Relaxed surfaces of BiPdLa4Se3 (R3m)

Miller indices refer to the conventional cell with roughly a = 8.8 Å, c = 10.8 Å. A slab's termination, or an adsorbate's site, needn't be the most stable one. Unless it was free, the lattice is the bulk crystal's, which may come from another functional.

A (10-11) slab (2 Bi, 8 La, 2 Pd and 6 Se atoms), relaxed in r2SCAN+rVV10 with the first 8 atoms held:
18
Lattice="6.3836 0 0 -0.0036 6.3836 0 0 0 25.3653" pbc="T T F"
Se 0.013 3.244 11.114
La 0.047 6.333 11.102
Se 3.136 6.369 11.114
La 3.09 3.292 11.162
La 0.047 3.234 14.204
Se 3.136 3.246 14.239
La 3.146 6.335 14.204
Bi 0 6.38 14.249
Bi 6.28 0.104 7.443
La 0.067 3.324 8.05
Se 3.103 3.279 8.017
La 3.056 6.314 8.05
Pd 4.778 1.605 9.512
Pd 4.769 1.614 15.95
La 3.015 3.367 17.239
La 0.065 6.315 17.449
Se 3.114 0.014 17.546
Se 6.368 3.27 17.546

A (10-11) slab (4 Bi, 16 La, 4 Pd and 12 Se atoms), relaxed in r2SCAN+rVV10 with the first 18 atoms held:
36
Lattice="6.3836 0 0 0.0073 12.7673 0 0 0 28.4073" pbc="T T F"
Se 3.248 3.246 12.534
La 6.337 3.234 12.499
La 3.237 6.335 12.499
Bi 6.384 6.38 12.544
Se 3.251 9.629 12.534
La 6.341 9.617 12.499
La 3.241 12.719 12.499
Bi 6.388 12.764 12.544
Pd 1.658 1.657 14.204
Pd 1.662 8.041 14.204
Se 6.374 3.248 15.793
La 3.297 3.295 15.84
La 6.341 6.337 15.781
Se 3.251 6.372 15.793
Se 6.378 9.631 15.793
La 3.301 9.679 15.84
La 6.344 12.721 15.781
Se 3.255 12.756 15.793
Se 6.358 3.344 9.235
Se 3.247 12.602 9.226
Se 3.218 6.453 9.342
Se 0.006 9.52 9.344
La 6.277 12.54 9.339
La 0.03 6.433 9.462
La 3.333 3.424 9.551
La 3.202 9.536 9.651
Pd 1.562 1.563 10.663
La 3.218 0.088 18.731
La 0.028 3.188 18.718
La 3.226 6.183 18.73
La 6.307 9.643 18.735
Se 3.213 3.15 18.867
Se 3.307 9.785 18.87
Bi 0.027 0.032 19.243
Bi 6.347 6.331 19.379
Pd 1.874 8.166 20.112

A (11-20) slab (3 Bi, 12 La, 3 Pd and 9 Se atoms), relaxed in r2SCAN+rVV10:
27
Lattice="6.3836 0 0 0.0073 9.0304 0 0 0 29.0827" pbc="T T F"
La 6.314 6.513 8.119
Se 3.109 6.603 8.085
Pd 1.465 2.431 9.515
Bi 6.237 0.084 9.721
La 3.074 0.009 10.117
Se 6.294 4.614 10.213
La 3.178 4.541 10.298
La 0.238 2.253 12.212
Se 3.226 6.869 12.303
La 6.342 6.916 12.262
Se 3.466 2.255 12.411
Se 0.152 0.151 14.541
La 3.439 0.15 14.541
Bi 0.143 4.5 14.541
La 3.375 4.451 14.541
Pd 1.738 6.865 14.541
Se 3.466 2.255 16.672
Se 3.226 6.869 16.78
La 6.342 6.916 16.82
La 0.238 2.253 16.87
La 3.178 4.541 18.785
Se 6.294 4.614 18.869
La 3.074 0.009 18.966
Bi 6.237 0.084 19.361
Pd 1.465 2.431 19.568
La 6.314 6.513 20.964
Se 3.109 6.603 20.998

A (11-23) slab (4 Bi, 16 La, 4 Pd and 12 Se atoms), relaxed in r2SCAN+rVV10 with the first 18 atoms held:
36
Lattice="6.3836 0 0 -0.0036 14.271 0 0 0 25.7012" pbc="T T F"
La 0.05 2.912 10.675
Se 3.14 2.907 10.712
Se 0.013 10.013 10.773
La 3.09 10.034 10.836
Pd 4.729 0.74 11.495
Bi 0.003 5.706 12.123
La 3.15 5.686 12.063
La 0.047 12.781 12.144
Se 3.136 12.807 12.17
La 0.047 8.622 13.531
Se 0.013 1.451 13.628
Se 3.136 8.617 13.568
La 3.09 1.472 13.692
Pd 4.725 6.449 14.351
La 3.146 11.395 14.918
La 0.047 4.22 14.999
Se 3.136 4.246 15.026
Bi 0 11.416 14.979
Se 6.307 4.517 8.063
Pd 4.403 9.118 8.083
La 6.163 11.241 8.099
Se 2.861 11.394 8.077
La 3.1 4.557 8.337
Bi 6.196 0.064 8.993
La 6.221 7.264 9.309
Se 2.973 7.211 9.398
La 2.989 14.049 9.418
La 2.933 7.303 16.296
La 6.312 0.094 16.367
Se 6.28 7.243 16.408
Se 3.069 14.261 16.354
Pd 4.654 12.184 17.435
La 3.142 2.668 17.533
Se 2.978 9.89 17.736
La 6.259 9.912 17.73
Bi 6.338 2.926 18.062
